Relaxed surfaces of ScAg3 (I4/mmm)

Miller indices refer to the conventional cell with roughly a = 4.1 Å, c = 8.4 Å. A slab's termination, or an adsorbate's site, needn't be the most stable one. Unless it was free, the lattice is the bulk crystal's, which may come from another functional.

A (112) slab (18 Ag and 6 Sc atoms), relaxed in r2SCAN:
24
Lattice="5.0698 0 0 0 5.931 0 0 0 26.9264" pbc="T T F"
Ag 2.528 1.506 7.423
Ag 2.528 4.425 7.423
Sc 5.039 0 7.503
Ag 0 2.966 7.503
Sc 3.339 2.966 9.782
Ag 3.325 0 9.861
Ag 0.804 1.47 9.889
Ag 0.804 4.461 9.889
Ag 4.152 1.494 12.244
Ag 4.152 4.437 12.244
Sc 1.623 0 12.292
Ag 1.634 2.966 12.273
Sc 4.913 2.966 14.634
Ag 4.903 0 14.653
Ag 2.384 1.471 14.682
Ag 2.384 4.46 14.682
Ag 0.662 1.496 17.037
Ag 0.662 4.435 17.037
Sc 3.197 0 17.144
Ag 3.212 2.966 17.065
Ag 1.467 0 19.423
Sc 1.497 2.966 19.423
Ag 4.008 1.459 19.503
Ag 4.008 4.472 19.503

A (001) slab (12 Ag and 4 Sc atoms), relaxed in r2SCAN with the first 8 atoms held:
16
Lattice="4.1939 0 0 0 4.1939 0 0 0 29.2922" pbc="T T F"
Ag 0 0 11.562
Sc 2.097 2.097 11.562
Ag 2.097 0 13.618
Ag 0 2.097 13.618
Sc 0 0 15.674
Ag 2.097 2.097 15.674
Ag 2.097 0 17.73
Ag 0 2.097 17.73
Sc 0 0 7.359
Ag 2.097 2.097 7.544
Ag 2.097 0 9.496
Ag 0 2.097 9.496
Ag 0 0 19.788
Sc 2.097 2.097 19.78
Ag 2.097 0 21.806
Ag 0 2.097 21.806

A (101) slab (24 Ag and 8 Sc atoms), relaxed in r2SCAN:
32
Lattice="4.1939 0 0 0 9.2317 0 0 0 29.8445" pbc="T T F"
Ag 0 3.765 7.636
Ag 0 0.982 8.429
Ag 2.097 5.487 8.494
Sc 0 7.342 9.209
Sc 2.097 2.692 9.341
Ag 2.097 9.136 10.114
Ag 0 4.591 10.35
Ag 0 1.775 11.234
Ag 2.097 6.429 11.184
Ag 0 8.226 12.041
Ag 2.097 3.617 12.14
Sc 2.097 0.802 13.019
Sc 0 5.453 13.084
Ag 0 2.648 14.015
Ag 2.097 7.267 13.975
Ag 0 9.074 14.891
Ag 2.097 4.48 14.953
Ag 2.097 1.674 15.83
Ag 0 6.286 15.87
Sc 0 3.519 16.825
Sc 2.097 8.1 16.76
Ag 0 0.704 17.704
Ag 2.097 5.327 17.804
Ag 2.097 2.547 18.61
Ag 0 7.124 18.66
Ag 2.097 8.963 19.494
Ag 0 4.417 19.73
Sc 0 1.629 20.504
Sc 2.097 6.211 20.636
Ag 2.097 3.34 21.416
Ag 0 8.066 21.351
Ag 2.097 0.556 22.209
